Relaxed structures from a DFT study of these cases:
- an O vacancy with added H near the interface of amorphous HfO2 on amorphous InGa3Zn2O8
- an O vacancy near the interface of amorphous HfO2 on amorphous InGa3Zn2O8

They can include metastable forms and reference structures, such as a clean host or a free molecule. Learned potentials proposed many of the starting structures, and made any amorphous part.

A periodic cell (Ga30HHf40In10O159Zn20, charge +1), relaxed in r2SCAN:
260
Lattice="11 0 0 0 11 0 0 0 25.96" pbc="T T T"
O 6.27 8.39 0.012
Ga 0.87 4.833 0.189
O 0.638 1.329 0.39
Ga 1.822 9.357 0.558
O 4.297 10.981 0.677
O 4.521 5.736 0.751
O 0.495 8.095 0.852
O 3.455 8.448 0.932
Zn 4.782 1.882 0.983
O 10.286 5.828 0.955
In 9.748 2.428 1.093
O 7.706 9.954 1.315
Zn 7.295 0.842 1.719
O 1.842 5.505 1.677
O 7.183 5.843 1.709
Zn 7.075 7.956 1.769
In 9.806 9.803 1.795
O 1.078 10.372 1.953
Ga 1.428 1.291 2.131
Zn 5.705 4.564 2.074
Ga 4.513 9.764 2.107
O 3.179 2.025 2.193
O 6.218 2.61 2.169
Ga 0.531 6.773 2.264
O 9.018 7.769 2.309
O 0.613 3.033 2.383
O 9.358 0.843 2.464
Ga 8.903 5.603 2.51
In 3.49 6.755 2.471
O 8.92 3.718 2.565
Zn 2.645 3.839 2.71
O 5.258 8.072 2.897
O 5.802 0.03 3.002
O 1.735 7.843 3.168
O 4.251 4.891 3.404
O 3.373 10.164 3.51
Zn 7.551 2.889 3.63
O 10.597 5.814 3.564
Zn 4.1 1.018 3.704
Ga 1.535 9.653 3.733
Ga 0.17 4.075 3.872
O 10.323 9.626 3.967
O 1.19 0.745 4.08
O 8.188 6.045 4.296
In 9.109 7.927 4.438
In 10.096 0.783 4.486
Ga 6.767 10.616 4.487
O 1.899 4.261 4.582
Ga 5.453 7.856 4.751
O 7.138 8.857 4.8
O 8.028 0.966 4.932
O 3.493 6.892 4.904
O 10.256 2.95 5.011
O 6.668 3.564 5.159
Ga 3.459 5.042 5.191
O 3.728 1.972 5.278
Ga 7.254 5.212 5.591
O 1.623 9.307 5.605
O 5.91 6.424 5.782
O 5.885 0.214 5.995
In 1.951 1.206 6.006
Ga 2.756 8.015 6.146
Zn 5.069 2.949 6.184
O 9.766 7.88 6.429
O 4.562 8.688 6.369
O 10.792 0.318 6.557
Ga 7.434 1.151 6.734
Zn 0.016 9.335 6.683
Ga 10.531 3.335 6.769
H 7.545 8.35 6.846
O 4.072 4.554 6.898
Ga 4.739 10.377 7.128
O 10.775 5.102 7.176
O 1.105 2.579 7.327
O 8.036 5.264 7.321
O 3.03 10.999 7.415
Ga 9.47 6.428 7.488
Zn 5.5 7.163 7.477
O 6.319 2.355 7.572
O 9.133 2.364 7.572
O 7.271 8.077 7.74
O 2.136 7.376 7.756
O 8.292 10.83 7.791
Ga 9.92 0.671 8.193
Zn 1.069 5.795 8.346
In 7.71 3.598 8.671
O 0.422 9.766 8.653
O 5.722 10.503 8.672
Ga 4.226 4.633 8.864
Ga 7.401 9.559 8.86
Ga 2.203 10.316 8.923
Zn 1.772 2.627 9.056
O 4.663 6.613 9.05
Zn 5.435 1.55 9.193
O 3.765 2.829 9.183
O 10.228 6.815 9.191
Ga 2.938 7.372 9.514
O 3.491 9.177 9.605
O 6.011 4.499 9.664
O 2.444 5.446 9.668
O 1.952 0.762 9.998
O 9.904 0.93 10.034
O 7.184 1.99 10.04
Ga 10.759 8.62 9.986
O 8.943 9.165 10.079
In 6.55 6.473 10.425
O 6.47 8.783 10.4
O 8.848 4.072 10.454
O 1.381 7.827 10.605
O 1.034 3.198 10.721
Ga 9.294 5.89 10.662
Ga 4.901 9.899 10.67
O 4.886 0.723 10.868
Ga 8.329 0.984 11.03
Zn 0.484 0.436 11.158
In 3.321 1.96 11.251
Zn 7.089 3.414 11.492
Ga 1.77 4.795 11.459
Ga 7.937 8.978 11.647
O 3.477 3.98 11.735
O 10.813 5.412 11.686
O 0.061 9.587 11.837
O 5.071 6.643 11.878
In 10.208 3.2 12.022
O 7.696 10.705 12.207
O 4.66 9.397 12.409
O 8.266 2.124 12.521
Ga 1.135 8.044 12.489
Ga 4.664 5.032 12.553
O 10.903 1.308 12.792
O 2.068 6.3 12.807
O 2.725 0.886 12.93
O 6.21 4.138 12.965
O 7.678 7.854 13.016
Zn 5.729 7.998 13.196
O 1.206 3.737 13.294
O 10.612 7.475 13.475
Zn 10.382 10.405 13.467
Zn 3.504 10.208 13.618
O 9.653 4.216 13.835
Hf 0.192 5.548 13.875
O 2.149 8.626 14.014
Hf 7.379 0.863 14.112
Hf 1.484 1.938 14.087
O 4.272 5.233 14.399
Zn 8.931 7.487 14.508
O 5.679 2.045 14.71
Hf 3.169 6.929 14.716
O 8.904 10.693 14.695
O 4.947 7.924 14.948
O 0.544 10.841 15.041
Hf 5.752 4.04 15.051
O 6.116 10.623 15.258
O 8.406 2.142 15.36
O 1.632 5.689 15.356
O 2.949 2.402 15.484
O 3.325 10.544 15.523
O 7.328 5.089 15.613
O 10.05 5.963 15.638
O 0.301 2.254 15.719
Hf 9.14 4.087 15.839
O 7.955 8.005 16.049
Hf 9.906 0.854 16.099
Hf 4.562 1.001 16.117
Hf 1.57 9.479 16.144
Hf 6.137 8.886 16.436
O 2.711 7.691 16.589
O 0.002 8.126 16.691
O 5.388 3.941 17.026
Hf 1.79 2.999 17.143
O 10.943 4.136 17.078
Hf 0.678 6.222 17.089
O 5.477 7.185 17.543
O 10.096 10.389 17.481
O 5.921 1.2 17.606
O 8.414 4.257 17.736
Hf 9.126 8.498 17.714
Hf 6.826 5.61 17.813
O 9.495 1.836 17.876
O 3.473 1.887 17.882
O 4.917 9.712 17.937
O 7.47 9.683 17.911
O 2.121 10.121 17.879
O 2.177 4.828 18.006
Hf 3.678 8.069 18.442
O 1.016 1.781 18.541
O 8.236 6.85 18.629
Hf 5.254 2.836 18.803
Hf 10.036 3.648 18.916
O 10.742 5.767 18.914
O 1.646 7.507 18.969
Hf 10.051 0.416 19.244
Hf 6.389 10.938 19.221
Hf 2.654 0.505 19.317
O 6.059 4.758 19.43
O 10.125 8.446 19.522
O 3.829 6.453 19.678
O 6.897 2.09 19.791
Hf 1.769 5.614 19.923
O 4.607 0.932 19.986
O 3.227 9.418 20.085
O 8.344 10.807 20.117
O 0.755 10.791 20.175
O 0.719 3.893 20.323
O 8.84 4.537 20.277
O 4.166 3.439 20.435
Hf 9.454 6.512 20.44
O 9.84 2.081 20.454
Hf 0.957 8.771 20.505
O 6.118 9.745 20.928
O 2.345 1.602 21.13
Hf 4.731 5.319 21.187
Hf 7.594 3.25 21.281
O 0.398 6.795 21.264
O 8.028 7.683 21.299
Hf 0.539 2.28 21.532
O 2.646 5.586 21.748
Hf 8.082 9.626 21.801
Hf 4.351 9.041 21.866
O 10.249 9.457 21.924
Hf 4.196 2.005 22
O 6.63 4.899 21.986
O 5.278 7.177 22.02
O 2.27 8.437 22.149
O 6.214 2.137 22.503
O 9.136 5.735 22.486
O 4.215 10.958 22.523
O 8.699 2.804 22.924
O 4.233 3.967 22.904
Hf 7.23 6.676 22.947
O 0.476 3.466 23.126
Hf 1.623 6.759 23.078
O 0.422 0.922 23.233
O 7.176 8.708 23.481
O 8.655 10.758 23.484
Hf 10.645 10.142 23.729
Hf 9.662 4.367 23.855
O 3.17 1.712 24.022
O 0.325 8.2 23.973
O 4.268 8.918 24.018
Hf 7.107 2.2 24.401
O 3.091 6.351 24.416
O 0.306 5.784 24.516
O 5.783 5.958 24.469
Hf 3.931 10.859 24.562
O 6.073 0.31 24.692
Hf 1.27 2.164 24.666
Hf 4.138 4.471 24.786
O 8.452 6.624 24.752
O 8.025 3.945 25.032
O 1.935 10.296 24.965
Hf 7.489 9.944 25.144
O 5.428 3.002 25.411
Hf 10.186 7.349 25.399
Hf 4.623 7.449 25.356
O 10.669 3.487 25.522
O 2.329 3.809 25.479
O 9.596 9.417 25.497
Zn 7.2 5.487 25.804
O 8.207 1.299 25.896

A periodic cell (Ga30HHf40In10O159Zn20, charge +3), relaxed in HSE06:
260
Lattice="11 0 0 0 11 0 0 0 25.96" pbc="T T T"
O 6.202 8.439 0.005
Ga 0.811 4.928 0.099
O 0.586 1.458 0.524
Ga 1.773 9.421 0.563
O 4.384 10.967 0.675
O 4.457 5.756 0.805
Zn 4.809 1.877 0.938
O 10.212 5.895 0.906
O 0.403 8.193 0.86
O 3.384 8.483 0.944
In 9.7 2.45 1.071
O 7.698 9.979 1.278
O 1.762 5.648 1.563
Zn 7.274 0.833 1.716
O 7.144 5.828 1.685
Zn 7.058 7.976 1.729
In 9.764 9.818 1.811
Zn 5.626 4.583 2.03
O 1.021 10.412 1.963
O 3.179 1.999 2.113
Ga 4.524 9.79 2.121
Ga 1.409 1.332 2.216
O 6.168 2.654 2.171
Zn 2.616 3.89 2.175
Ga 0.443 6.844 2.221
O 8.976 7.806 2.312
O 9.344 0.866 2.49
Ga 8.864 5.614 2.463
In 3.421 6.832 2.457
O 0.799 3.166 2.595
O 8.961 3.725 2.566
O 5.263 8.097 2.859
O 5.804 0.06 3.049
O 1.657 7.851 3.2
O 3.93 4.822 3.342
O 10.526 5.873 3.52
O 3.34 10.199 3.48
Zn 7.539 2.901 3.575
Zn 4.089 1.079 3.659
Ga 1.5 9.675 3.684
Ga 0.16 4.184 3.977
O 10.288 9.594 4.011
O 1.129 0.746 4.087
O 8.129 6.057 4.24
In 9.085 7.896 4.442
In 10.056 0.783 4.506
Ga 6.752 10.631 4.538
Ga 5.553 7.81 4.696
O 3.607 6.978 4.782
O 7.153 8.868 4.766
O 8.018 0.958 4.974
O 10.29 3.003 5.1
O 6.62 3.554 5.093
Ga 3.306 5.123 5.082
O 1.461 4.948 5.183
O 3.639 1.949 5.274
Ga 7.282 5.16 5.545
O 1.679 9.409 5.576
O 5.943 6.377 5.756
In 1.963 0.977 5.997
Ga 2.879 8.134 6.003
O 5.882 0.241 6.061
Zn 5.053 2.908 6.119
O 10.015 7.516 6.417
O 4.658 8.653 6.387
O 10.719 0.156 6.513
Zn 0.699 6.112 6.57
Zn 0.028 9.217 6.613
O 3.949 4.528 6.703
Ga 7.472 1.15 6.782
Ga 10.581 3.219 6.879
O 8.146 5.151 7.213
Ga 4.783 10.333 7.171
O 1.082 2.283 7.364
Zn 5.509 7.085 7.434
O 2.063 7.293 7.446
O 3.057 10.889 7.456
O 9.115 2.203 7.555
O 6.348 2.413 7.58
O 10.85 4.826 7.752
Ga 8.938 6.732 7.777
O 8.239 10.702 7.792
Ga 9.908 0.461 8.164
O 7.318 7.639 8.174
Ga 3.577 4.63 8.511
In 7.843 3.62 8.649
O 0.342 9.661 8.645
O 5.737 10.284 8.718
Ga 7.4 9.382 8.844
O 4.466 6.319 8.913
Ga 2.159 10.15 8.903
Zn 1.844 2.348 9.042
O 3.786 2.913 9.088
Zn 5.452 1.688 9.187
O 10.034 6.843 9.279
Ga 2.614 7.216 9.305
O 2.072 5.366 9.509
O 3.43 8.937 9.494
Ga 10.98 5.235 9.643
H 10.079 2.824 9.658
O 9.719 3.682 9.939
O 1.975 0.556 10.015
O 9.89 0.915 9.981
Ga 10.64 8.546 10.044
O 7.166 2.182 10.082
O 7.16 4.923 10.139
O 8.875 9.22 10.125
In 6.149 6.633 10.261
O 6.43 8.692 10.492
O 1.275 7.74 10.572
Ga 4.823 9.847 10.557
O 4.778 0.692 10.659
O 1.355 2.946 10.812
Ga 8.314 1.091 10.989
Zn 0.455 0.359 11.133
In 3.29 1.908 11.29
O 0.122 5.167 11.538
Zn 7.23 3.634 11.611
O 3.68 3.958 11.685
Ga 1.943 4.603 11.68
Ga 7.888 9.091 11.696
O 0.028 9.519 11.844
O 5.046 6.609 11.959
In 10.368 3.158 12.163
O 7.624 10.846 12.18
O 4.64 9.407 12.319
O 8.421 2.271 12.418
Ga 1.142 7.972 12.473
Ga 4.752 5 12.674
O 0.002 1.246 12.797
O 2.141 6.255 12.864
O 2.846 0.864 12.987
O 7.689 7.898 12.993
O 6.263 4.102 13.133
Zn 5.732 8.039 13.168
O 1.322 3.648 13.367
O 10.621 7.345 13.395
Zn 10.421 10.392 13.485
Zn 3.521 10.127 13.62
O 9.743 4.225 13.862
Hf 0.279 5.52 13.919
O 2.134 8.588 13.992
Hf 7.363 0.873 14.158
Hf 1.565 1.795 14.181
O 4.285 5.211 14.48
Zn 8.936 7.431 14.473
Hf 3.198 6.933 14.742
O 8.923 10.735 14.668
O 5.687 2.033 14.813
O 4.966 7.941 14.923
O 0.577 10.852 15.049
Hf 5.753 4.02 15.174
O 6.158 10.617 15.246
O 8.428 2.168 15.354
O 1.664 5.692 15.403
O 2.99 2.367 15.539
O 3.312 10.52 15.509
O 10.087 5.958 15.643
O 7.338 5.083 15.694
O 0.341 2.244 15.756
Hf 9.156 4.109 15.882
O 8.005 8.022 16.03
Hf 9.919 0.874 16.112
Hf 4.562 0.94 16.177
Hf 1.579 9.47 16.185
Hf 6.171 8.859 16.439
O 2.747 7.72 16.599
O 0.023 8.118 16.708
O 5.396 4.002 17.14
O 10.957 4.139 17.102
Hf 0.685 6.213 17.128
Hf 1.808 3.002 17.177
O 10.103 10.395 17.473
O 5.939 1.219 17.625
O 5.522 7.194 17.562
Hf 9.138 8.503 17.716
O 8.451 4.265 17.782
O 9.522 1.846 17.879
O 3.486 1.878 17.908
Hf 6.848 5.589 17.892
O 4.913 9.743 17.867
O 7.471 9.669 17.905
O 2.119 10.144 17.895
O 2.178 4.832 18.032
Hf 3.708 8.071 18.457
O 1.038 1.803 18.572
O 8.26 6.858 18.651
Hf 5.252 2.824 18.855
Hf 10.075 3.651 18.958
O 10.766 5.767 18.953
O 1.677 7.506 18.977
Hf 10.068 0.424 19.249
Hf 6.401 10.947 19.212
Hf 2.662 0.516 19.343
O 6.15 4.702 19.541
O 10.142 8.448 19.522
O 3.859 6.433 19.667
O 6.9 2.082 19.818
Hf 1.784 5.62 19.946
O 4.613 0.95 20.001
O 3.267 9.421 20.075
O 8.347 10.81 20.089
O 0.768 10.791 20.181
O 8.892 4.549 20.334
O 9.901 2.071 20.45
O 0.743 3.904 20.372
O 4.155 3.464 20.46
Hf 9.459 6.54 20.469
Hf 0.962 8.78 20.491
O 6.106 9.762 20.898
O 2.352 1.59 21.159
Hf 4.715 5.348 21.228
Hf 7.523 3.337 21.257
O 0.403 6.824 21.282
O 8.022 7.706 21.318
Hf 0.562 2.282 21.564
O 2.654 5.653 21.768
Hf 8.053 9.657 21.781
Hf 4.354 9.081 21.88
O 10.218 9.479 21.915
Hf 4.189 2.032 22.023
O 5.245 7.215 22.035
O 6.598 4.959 22.055
O 2.265 8.49 22.134
O 6.193 2.207 22.512
O 9.113 5.797 22.546
O 4.237 10.992 22.553
O 8.682 2.833 22.867
O 4.189 3.994 22.916
Hf 7.195 6.74 22.968
Hf 1.619 6.832 23.08
O 0.527 3.46 23.172
O 0.395 0.958 23.286
O 7.065 8.788 23.43
O 8.614 10.786 23.462
Hf 10.591 10.18 23.705
Hf 9.682 4.342 23.789
O 0.355 8.28 24.005
O 4.185 8.945 24.044
O 3.172 1.758 24.058
Hf 7.1 2.259 24.385
O 0.252 5.843 24.467
O 5.719 5.99 24.506
O 3.042 6.356 24.452
Hf 3.943 10.897 24.581
O 6.082 0.376 24.691
Hf 1.273 2.155 24.733
Hf 4.113 4.502 24.783
O 8.346 6.836 24.782
O 8.04 4.018 24.968
O 1.932 10.463 25.047
Hf 7.452 9.953 25.11
O 5.434 3.066 25.412
Hf 10.137 7.415 25.368
Hf 4.564 7.486 25.375
O 10.653 3.53 25.523
O 9.557 9.475 25.459
O 2.321 3.821 25.596
Zn 7.209 5.537 25.768
O 8.179 1.399 25.924

A periodic cell (Ga30HHf40In10O159Zn20, charge +3), relaxed in HSE06:
260
Lattice="11 0 0 0 11 0 0 0 25.96" pbc="T T T"
O 6.324 8.424 0.017
Ga 0.871 4.95 0.155
O 0.594 1.428 0.472
Ga 1.823 9.396 0.578
O 4.401 10.959 0.644
O 4.531 5.773 0.759
O 0.554 8.092 0.831
Zn 4.839 1.871 0.933
O 10.278 5.901 0.945
O 3.455 8.483 0.925
In 9.697 2.454 1.051
O 7.754 9.965 1.348
O 1.831 5.621 1.638
O 7.223 5.873 1.723
Zn 7.319 0.85 1.763
Zn 7.133 7.979 1.792
In 9.802 9.829 1.908
Zn 5.718 4.588 2.03
O 1.008 10.381 1.971
O 3.182 1.97 2.058
Ga 4.551 9.778 2.095
Ga 1.402 1.323 2.18
O 6.217 2.637 2.175
Zn 2.669 3.852 2.226
Ga 0.488 6.84 2.286
In 3.472 6.816 2.431
O 9.103 7.817 2.402
O 9.387 0.89 2.499
O 8.931 3.714 2.53
Ga 8.943 5.594 2.531
O 0.816 3.14 2.576
O 5.282 8.096 2.842
O 5.81 0.06 2.994
O 1.703 7.887 3.214
O 4.1 4.762 3.267
O 3.367 10.218 3.448
Zn 4.107 1.073 3.617
Zn 7.551 2.949 3.625
O 10.618 5.805 3.56
Ga 1.553 9.713 3.73
Ga 0.292 4.153 4.028
O 1.16 0.757 4.08
O 10.252 9.662 4.142
O 8.21 6.037 4.297
In 10.067 0.835 4.533
Ga 6.741 10.598 4.478
In 9.061 7.919 4.557
O 3.639 6.869 4.692
Ga 5.502 7.818 4.698
O 7.121 8.847 4.721
O 7.996 0.938 4.952
Ga 3.526 4.996 5.027
O 3.661 2.129 5.114
O 10.275 2.997 5.073
O 6.696 3.603 5.18
O 1.717 4.664 5.151
Ga 7.319 5.24 5.637
O 1.648 9.338 5.589
O 5.951 6.421 5.79
In 1.955 1.317 5.937
Ga 2.756 7.955 5.888
O 5.832 0.138 5.991
Zn 5.081 2.901 6.094
O 4.528 8.641 6.275
Zn 10.934 9.329 6.503
O 10.824 0.363 6.584
O 9.729 7.805 6.57
Ga 7.4 1.031 6.734
O 3.99 4.501 6.779
Ga 10.397 3.31 6.869
Zn 1.584 5.147 7.105
Ga 4.677 10.284 7.113
O 3.022 0.104 7.314
O 1.133 2.712 7.265
O 8.129 5.195 7.335
O 2.039 7.078 7.316
Zn 5.499 7.222 7.446
O 6.227 2.212 7.51
O 10.705 4.99 7.54
O 9.055 2.267 7.626
O 8.293 10.682 7.714
Ga 9.525 6.411 7.756
Ga 9.89 0.542 8.217
In 7.514 3.568 8.515
O 7.121 7.62 8.488
O 0.227 9.773 8.617
Ga 4.169 4.596 8.695
Ga 7.435 9.39 8.746
O 5.728 10.21 8.651
Ga 2.042 10.285 8.666
O 4.422 6.599 8.909
Zn 1.837 2.393 8.95
Ga 2.648 7.196 9.082
O 3.319 9.055 9.104
Zn 5.467 1.486 9.217
O 3.798 2.77 9.161
O 5.949 4.627 9.3
O 2.341 5.199 9.256
O 9.889 7.027 9.55
O 1.976 0.591 9.913
O 7.183 2.124 9.938
Ga 10.676 8.684 10.048
O 9.893 0.916 10.055
In 6.313 6.511 10.129
O 8.681 9.361 10.217
O 1.373 7.705 10.373
Ga 4.519 9.76 10.389
O 4.761 0.525 10.717
O 1.185 2.852 10.758
Ga 1.787 4.619 10.926
Ga 8.288 1.215 10.971
O 5.997 8.74 10.966
Zn 0.512 0.418 11.11
In 3.344 1.946 11.162
O 7.991 5.702 11.302
Ga 9.725 6.257 11.252
O 0.072 5.024 11.562
O 3.372 4.013 11.702
Ga 7.59 9.325 11.695
O 5.167 6.394 11.827
O 0.208 9.479 11.774
O 3.513 9.124 11.987
O 7.461 0.049 12.219
Ga 1.778 8.259 12.15
In 10.581 2.952 12.325
O 8.59 2.336 12.389
H 7.619 7.157 12.533
Zn 7.792 4.199 12.589
Ga 4.683 4.862 12.588
Zn 5.212 8.042 12.767
O 0.328 1.087 12.942
O 2.034 6.53 12.883
O 10.159 7.093 12.897
O 3.18 1.1 12.992
O 7.574 8.009 13.015
O 6.046 3.796 13.205
Zn 10.49 10.333 13.455
O 1.123 3.634 13.611
Zn 3.325 10.246 13.603
O 9.501 4.394 13.671
Hf 0.33 5.537 13.773
Hf 7.354 0.981 14.143
O 2.032 8.716 14.169
Hf 1.939 1.904 14.315
O 4.226 5.335 14.353
Zn 9.022 7.45 14.498
O 8.863 10.81 14.567
Hf 3.107 6.992 14.714
O 4.873 8.115 14.654
O 5.732 1.958 15.069
O 6.167 10.567 15.146
O 0.221 10.471 15.202
O 8.585 2.239 15.288
Hf 5.33 3.904 15.274
O 1.619 5.737 15.32
O 2.94 0.046 15.373
O 3.194 2.924 15.545
O 10.087 5.999 15.501
O 7.098 4.974 15.638
Hf 8.988 4.212 15.78
O 0.706 1.867 15.922
O 8.065 8.061 16.001
Hf 9.949 0.839 16.09
Hf 1.518 9.439 16.224
Hf 4.698 0.637 16.324
Hf 6.159 8.777 16.262
O 2.674 7.679 16.611
O 10.961 8.104 16.809
O 10.937 4.081 16.936
Hf 0.631 6.184 17.046
Hf 1.88 3.012 17.236
O 5.313 4.031 17.259
O 4.678 9.761 17.276
O 5.484 7.201 17.436
O 9.906 10.43 17.556
O 8.439 4.336 17.698
O 6.013 1.159 17.753
Hf 9.038 8.537 17.797
O 3.513 1.801 17.887
O 9.595 1.89 17.865
Hf 6.776 5.572 17.874
O 2.127 10.154 17.929
O 2.128 4.884 18.003
O 7.264 9.595 17.977
Hf 3.679 8.098 18.422
O 1.073 1.844 18.699
O 8.182 6.858 18.658
Hf 5.288 2.808 18.916
Hf 10.092 3.681 18.879
O 10.752 5.784 18.875
O 1.71 7.596 19.067
Hf 10.192 0.52 19.251
Hf 6.587 0.045 19.39
Hf 2.712 0.513 19.383
O 6.153 4.715 19.557
O 3.887 6.434 19.608
O 10.089 8.416 19.569
O 6.995 2.113 19.868
Hf 1.8 5.686 19.927
O 4.688 0.987 20.049
O 3.613 9.475 19.967
O 8.494 10.826 20.143
O 8.867 4.537 20.217
O 0.839 10.759 20.192
O 0.74 3.98 20.343
Hf 9.447 6.497 20.439
O 9.915 2.134 20.478
O 4.16 3.473 20.464
Hf 0.849 8.769 20.562
O 6.255 9.851 21.04
O 2.375 1.627 21.18
Hf 4.751 5.36 21.205
Hf 7.628 3.356 21.326
O 0.395 6.794 21.297
O 8.091 7.712 21.343
Hf 0.594 2.389 21.567
O 2.694 5.671 21.736
Hf 4.438 9.095 21.856
Hf 8.188 9.652 21.871
O 5.329 7.231 22.007
O 2.337 8.487 22.041
O 10.322 9.487 21.986
Hf 4.214 2.053 22.055
O 6.622 4.949 22.058
O 9.12 5.688 22.433
O 4.229 0.001 22.539
O 6.232 2.213 22.522
O 4.224 4.022 22.919
O 8.711 2.874 22.963
Hf 7.269 6.708 22.958
Hf 1.694 6.84 23.077
O 0.516 3.528 23.191
O 0.452 1.002 23.284
O 7.289 8.73 23.534
O 8.728 10.807 23.525
Hf 10.718 10.213 23.793
Hf 9.666 4.439 23.906
O 0.428 8.277 24
O 4.279 8.949 24.023
O 3.195 1.766 24.072
Hf 7.128 2.229 24.404
O 3.137 6.389 24.417
O 0.347 5.855 24.49
O 5.823 6.001 24.501
Hf 3.955 10.89 24.567
O 6.108 0.347 24.659
Hf 1.291 2.225 24.724
O 8.557 6.534 24.704
Hf 4.168 4.525 24.797
O 1.934 10.395 25.019
O 8.086 3.918 25.127
Hf 7.537 10.005 25.18
O 5.462 3.054 25.408
Hf 10.231 7.416 25.387
Hf 4.671 7.503 25.369
O 9.638 9.44 25.514
O 10.709 3.561 25.566
O 2.372 3.862 25.586
Zn 7.26 5.507 25.814
O 8.201 1.281 25.917
